Relaxed crystal structures

BeV2O6 (C2), relaxed in r2SCAN:
{"group": "C2", "cell": {"a": 9.165, "b": 3.656, "c": 6.299, "beta": 92.63}, "sites": [["Be", "2a", 0, 0, 0], ["V", "4c", 0.2349, 0.7499, 0.6964], ["O", "4c", 0.0766, 0.7742, 0.8111], ["O", "4c", 0.1312, 0.2337, 0.1206], ["O", "4c", 0.2417, 0.2524, 0.6121]]}

IrVO4 (P-421m), relaxed in r2SCAN:
{"group": "P-42_1m", "cell": {"a": 4.6, "c": 5.771}, "sites": [["Ir", "2c", 0, 0.5, 0.1345], ["V", "2c", 0, 0.5, 0.6057], ["O", "4e", 0.3097, 0.8097, 0.1379], ["O", "4e", 0.2909, 0.7909, 0.6068]]}

RhVO4 (P-421m), relaxed in r2SCAN:
{"group": "P-42_1m", "cell": {"a": 4.561, "c": 5.808}, "sites": [["Rh", "2c", 0, 0.5, 0.1317], ["V", "2c", 0, 0.5, 0.6187], ["O", "4e", 0.3101, 0.8101, 0.1406], ["O", "4e", 0.2968, 0.7968, 0.603]]}

RhVO4 (Cm), relaxed in r2SCAN:
{"group": "Cm", "cell": {"a": 6.498, "b": 6.374, "c": 8.817, "beta": 90.03}, "sites": [["Rh", "2a", 0, 0, 0], ["Rh", "2a", 0.0173, 0, 0.3404], ["Rh", "2a", 0.5029, 0, 0.83], ["V", "2a", 0.0362, 0, 0.6625], ["V", "2a", 0.494, 0, 0.1483], ["V", "2a", 0.5376, 0, 0.4867], ["O", "2a", 0.3024, 0, 0.0085], ["O", "2a", 0.3068, 0, 0.6571], ["O", "2a", 0.3274, 0, 0.3401], ["O", "2a", 0.6922, 0, 0.6534], ["O", "2a", 0.7001, 0, 0.0106], ["O", "2a", 0.7109, 0, 0.3402], ["O", "4b", 0.004, 0.1895, 0.8203], ["O", "4b", 0.0072, 0.2077, 0.1721], ["O", "4b", 0.0107, 0.2043, 0.5134]]}
